Relaxed crystal structures

IrGe (Pnma), relaxed in r2SCAN+rVV10:
{"group": "Pnma", "cell": {"a": 5.566, "b": 3.541, "c": 6.273}, "sites": [["Ir", "4c", 0.0024, 0.25, 0.208], ["Ge", "4c", 0.1919, 0.25, 0.5767]]}

PtGe (Pnma), relaxed in r2SCAN+rVV10:
{"group": "Pnma", "cell": {"a": 5.748, "b": 3.7, "c": 6.1}, "sites": [["Pt", "4c", -0.0017, 0.25, 0.1925], ["Ge", "4c", 0.1857, 0.25, 0.5872]]}

Li3Pd4 (R-3), relaxed in r2SCAN+rVV10:
{"group": "R-3", "cell": {"a": 11.105, "c": 5.19}, "sites": [["Li", "18f", 0.0495, 0.2326, 0.1835], ["Pd", "3a", 0, 0, 0], ["Pd", "3b", 0, 0, 0.5], ["Pd", "18f", 0.0505, 0.2468, 0.6768]]}

Li3Pd4 (I4/mmm), relaxed in r2SCAN+rVV10:
{"group": "I4/mmm", "cell": {"a": 2.905, "c": 21.469}, "sites": [["Li", "2a", 0, 0, 0], ["Li", "4e", 0, 0, 0.139], ["Pd", "4e", 0, 0, 0.4307], ["Pd", "4e", 0, 0, 0.2928]]}

Ac2Cu (C2/m), relaxed in r2SCAN+rVV10:
{"group": "C2/m", "cell": {"a": 13.457, "b": 4.119, "c": 8.916, "beta": 126.89}, "sites": [["Ac", "4i", 0.0909, 0, 0.3884], ["Ac", "4i", 0.3353, 0, 0.9293], ["Cu", "4i", 0.3861, 0, 0.3345]]}

MoB2 (P63/mmc), relaxed in r2SCAN+rVV10:
{"group": "P6_3/mmc", "cell": {"a": 2.918, "c": 7.717}, "sites": [["Mo", "2c", "1/3", "2/3", 0.25], ["B", "4f", "1/3", "2/3", 0.5406]]}

BaAg (Pnma), relaxed in r2SCAN+rVV10:
{"group": "Pnma", "cell": {"a": 8.677, "b": 4.925, "c": 6.563}, "sites": [["Ba", "4c", 0.1806, 0.25, 0.1286], ["Ag", "4c", 0.0333, 0.25, 0.6139]]}

Ac2Cu (Pnma), relaxed in r2SCAN+rVV10:
{"group": "Pnma", "cell": {"a": 6.571, "b": 4.199, "c": 14.671}, "sites": [["Ac", "4c", 0.8353, 0.25, 0.1712], ["Ac", "4c", 0.6557, 0.25, 0.9057], ["Cu", "4c", 0.1042, 0.25, 0.9852]]}
